Relaxed structures: P6/mmm TiB2(0001) on P-3m1 CaCd2As2(0001)

9 cells of TiB2(0001) on 4 of CaCd2As2(0001), with [2-1-10] along [11-20]; the film is strained by −3.1% and −3.1% in the plane and +0.9% along its normal. The learned potential PET-MAD placed the film on the substrate, for up to three pairs of terminations. DFT then relaxed up to 6 Å on each side of the interface, with the rest of the substrate held and the rest of the film rigid, and the same atoms of each slab alone.

The interface (32 As, 72 B, 16 Ca, 32 Cd and 36 Ti atoms), relaxed in r2SCAN+rVV10:
188
Lattice="8.7953 0 0 -4.3977 7.617 0 0 0 53.76" pbc="T T F"
Cd 2.197 1.271 7.009
Cd 6.595 1.271 7.009
Cd -0.002 5.08 7.009
Cd 4.396 5.08 7.009
As -0.004 2.54 7.579
As 4.393 2.54 7.579
As -2.203 6.349 7.579
As 2.194 6.349 7.579
Ca 0.002 0.005 9.383
Ca 4.4 0.005 9.383
Ca -2.197 3.813 9.383
Ca 2.201 3.813 9.383
As 2.198 1.27 11.065
As 6.596 1.27 11.065
As -0.001 5.078 11.065
As 4.397 5.078 11.065
Cd 0 2.539 11.976
Cd 4.398 2.539 11.976
Cd -2.199 6.348 11.976
Cd 2.199 6.348 11.976
Cd 2.199 1.27 13.883
Cd 6.597 1.27 13.883
Cd 0 5.078 13.883
Cd 4.398 5.078 13.883
As 0 2.539 14.82
As 4.398 2.539 14.82
As -2.199 6.348 14.82
As 2.199 6.348 14.82
Ca 0 0 16.507
Ca 4.398 0 16.507
Ca -2.199 3.808 16.507
Ca 2.199 3.808 16.507
As 2.199 1.27 18.194
As 6.597 1.27 18.194
As 0 5.078 18.194
As 4.398 5.078 18.194
Cd 0 2.539 19.131
Cd 4.398 2.539 19.131
Cd -2.199 6.348 19.131
Cd 2.199 6.348 19.131
Cd 2.199 1.27 21.038
Cd 6.597 1.27 21.038
Cd 0 5.078 21.038
Cd 4.398 5.078 21.038
As 0 2.539 21.975
As 4.398 2.539 21.975
As -2.199 6.348 21.975
As 2.199 6.348 21.975
Ca 0 0 23.662
Ca 4.398 0 23.662
Ca -2.199 3.808 23.662
Ca 2.199 3.808 23.662
As 2.199 1.27 25.348
As 6.597 1.27 25.348
As 0 5.078 25.348
As 4.398 5.078 25.348
Cd 0 2.539 26.286
Cd 4.398 2.539 26.286
Cd -2.199 6.348 26.286
Cd 2.199 6.348 26.286
Cd 2.199 1.27 28.193
Cd 6.597 1.27 28.193
Cd 0 5.078 28.193
Cd 4.398 5.078 28.193
As 4.399 2.582 29.117
As -2.261 6.344 29.113
As 2.265 6.345 29.113
As 0.002 2.52 29.17
Ca 4.397 0.011 30.363
Ca -0.015 0.05 30.929
Ca 2.39 3.499 31.161
Ca 6.349 3.516 31.184
As -0.018 5.112 31.425
Cd 4.335 1.319 33.18
Cd 1.632 6.148 33.269
Cd -1.636 6.168 33.27
As 1.559 1.256 33.385
As 7.109 1.281 33.371
Cd -0.016 3.532 33.4
As 4.376 4.699 33.444
Ti -0.023 0.236 35.443
Ti 4.398 2.809 35.549
Ti 2.924 0.247 35.56
Ti 5.836 0.247 35.556
Ti -1.492 2.764 35.586
Ti 1.468 2.759 35.581
Ti -2.952 5.287 35.577
Ti -0.014 5.315 35.603
Ti 2.928 5.29 35.575
B 1.448 1.075 37.123
B 4.383 1.082 37.134
B 7.317 1.075 37.123
B -0.014 1.919 37.12
B 2.922 1.925 37.134
B 5.848 1.925 37.138
B -0.013 3.617 37.141
B 2.919 3.619 37.142
B 5.85 3.619 37.146
B -1.478 4.467 37.144
B 1.453 4.465 37.143
B 4.386 4.466 37.144
B -1.48 6.163 37.141
B 1.451 6.162 37.139
B 4.384 6.165 37.118
B -2.948 7.007 37.104
B -0.014 7.008 37.137
B 2.92 7.006 37.103
Ti -0.014 0.232 38.756
Ti 2.915 0.235 38.759
Ti 5.851 0.236 38.759
Ti -1.479 2.769 38.763
Ti 1.452 2.77 38.76
Ti 4.385 2.773 38.767
Ti -2.947 5.316 38.761
Ti -0.013 5.313 38.766
Ti 2.92 5.315 38.759
B 1.452 1.08 40.388
B 4.384 1.08 40.388
B 7.316 1.08 40.388
B -0.014 1.927 40.388
B 2.918 1.927 40.388
B 5.85 1.927 40.388
B -0.014 3.619 40.388
B 2.918 3.619 40.388
B 5.85 3.619 40.388
B -1.48 4.466 40.388
B 1.452 4.466 40.388
B 4.384 4.466 40.388
B -1.48 6.158 40.388
B 1.452 6.158 40.388
B 4.384 6.158 40.388
B -2.945 7.005 40.388
B -0.014 7.005 40.388
B 2.918 7.005 40.388
Ti -0.014 0.234 42.012
Ti 2.918 0.234 42.012
Ti 5.85 0.234 42.012
Ti -1.48 2.773 42.012
Ti 1.452 2.773 42.012
Ti 4.384 2.773 42.012
Ti -2.945 5.312 42.012
Ti -0.014 5.312 42.012
Ti 2.918 5.312 42.012
B 1.452 1.079 43.627
B 4.384 1.079 43.627
B 7.316 1.079 43.627
B -0.014 1.926 43.627
B 2.918 1.926 43.627
B 5.85 1.926 43.627
B -0.014 3.619 43.627
B 2.918 3.619 43.627
B 5.85 3.619 43.627
B -1.48 4.465 43.627
B 1.452 4.465 43.627
B 4.384 4.465 43.627
B -1.48 6.157 43.627
B 1.452 6.157 43.627
B 4.384 6.157 43.627
B -2.946 7.004 43.627
B -0.014 7.004 43.627
B 2.918 7.004 43.627
Ti -0.015 0.232 45.272
Ti 2.917 0.232 45.272
Ti 5.848 0.232 45.272
Ti -1.481 2.771 45.272
Ti 1.451 2.771 45.272
Ti 4.383 2.771 45.272
Ti -2.947 5.31 45.272
Ti -0.015 5.31 45.272
Ti 2.917 5.31 45.272
B 1.45 1.077 46.814
B 4.381 1.077 46.814
B 7.313 1.077 46.814
B -0.015 1.924 46.813
B 2.917 1.924 46.813
B 5.848 1.924 46.813
B -0.016 3.616 46.814
B 2.915 3.616 46.814
B 5.847 3.616 46.814
B -1.481 4.463 46.813
B 1.451 4.463 46.813
B 4.382 4.463 46.813
B -1.482 6.155 46.814
B 1.45 6.155 46.814
B 4.381 6.155 46.814
B -2.947 7.002 46.813
B -0.015 7.002 46.813
B 2.917 7.002 46.813

The strained slab of P6/mmm TiB2(0001) alone (72 B and 36 Ti atoms), relaxed in r2SCAN+rVV10:
108
Lattice="8.7953 0 0 -4.3977 7.617 0 0 0 25.6" pbc="T T F"
Ti -0.02 0.236 7.173
Ti 2.912 0.236 7.172
Ti 5.843 0.236 7.172
Ti -1.486 2.775 7.172
Ti 1.446 2.775 7.172
Ti 4.377 2.775 7.172
Ti -2.952 5.314 7.172
Ti -0.02 5.314 7.172
Ti 2.912 5.314 7.173
B 1.444 1.083 8.743
B 4.376 1.083 8.743
B 7.308 1.083 8.743
B -0.019 1.928 8.743
B 2.913 1.928 8.743
B 5.844 1.928 8.743
B -0.022 3.622 8.743
B 2.91 3.622 8.743
B 5.842 3.622 8.743
B -1.485 4.467 8.743
B 1.447 4.467 8.743
B 4.379 4.467 8.743
B -1.487 6.161 8.743
B 1.444 6.161 8.743
B 4.376 6.161 8.743
B -2.951 7.006 8.743
B -0.019 7.006 8.743
B 2.913 7.006 8.743
Ti -0.02 0.236 10.377
Ti 2.912 0.236 10.377
Ti 5.843 0.236 10.377
Ti -1.486 2.775 10.377
Ti 1.446 2.775 10.377
Ti 4.378 2.775 10.377
Ti -2.952 5.314 10.377
Ti -0.02 5.314 10.377
Ti 2.912 5.314 10.377
B 1.446 1.083 12.009
B 4.378 1.083 12.009
B 7.309 1.083 12.009
B -0.02 1.929 12.009
B 2.912 1.929 12.009
B 5.843 1.929 12.009
B -0.02 3.622 12.009
B 2.912 3.622 12.009
B 5.843 3.622 12.009
B -1.486 4.468 12.009
B 1.446 4.468 12.009
B 4.378 4.468 12.009
B -1.486 6.16 12.009
B 1.446 6.16 12.009
B 4.378 6.16 12.009
B -2.952 7.007 12.009
B -0.02 7.007 12.009
B 2.912 7.007 12.009
Ti -0.02 0.236 13.633
Ti 2.912 0.236 13.633
Ti 5.843 0.236 13.633
Ti -1.486 2.775 13.633
Ti 1.446 2.775 13.633
Ti 4.378 2.775 13.633
Ti -2.952 5.314 13.633
Ti -0.02 5.314 13.633
Ti 2.912 5.314 13.633
B 1.445 1.082 15.248
B 4.377 1.082 15.248
B 7.309 1.082 15.248
B -0.021 1.928 15.248
B 2.911 1.928 15.248
B 5.843 1.928 15.248
B -0.02 3.621 15.248
B 2.911 3.621 15.248
B 5.843 3.621 15.248
B -1.486 4.467 15.248
B 1.445 4.467 15.248
B 4.377 4.467 15.248
B -1.486 6.16 15.248
B 1.445 6.16 15.248
B 4.377 6.16 15.248
B -2.952 7.006 15.248
B -0.02 7.006 15.248
B 2.911 7.006 15.248
Ti -0.022 0.234 16.893
Ti 2.91 0.234 16.893
Ti 5.842 0.234 16.893
Ti -1.488 2.773 16.893
Ti 1.444 2.773 16.893
Ti 4.376 2.773 16.893
Ti -2.953 5.312 16.893
Ti -0.022 5.312 16.893
Ti 2.91 5.312 16.893
B 1.443 1.079 18.435
B 4.375 1.079 18.435
B 7.306 1.079 18.435
B -0.022 1.926 18.434
B 2.91 1.926 18.434
B 5.842 1.926 18.434
B -0.023 3.619 18.435
B 2.909 3.619 18.435
B 5.841 3.619 18.435
B -1.488 4.465 18.434
B 1.444 4.465 18.434
B 4.376 4.465 18.434
B -1.489 6.157 18.435
B 1.443 6.157 18.435
B 4.375 6.157 18.435
B -2.954 7.004 18.434
B -0.022 7.004 18.434
B 2.91 7.004 18.434
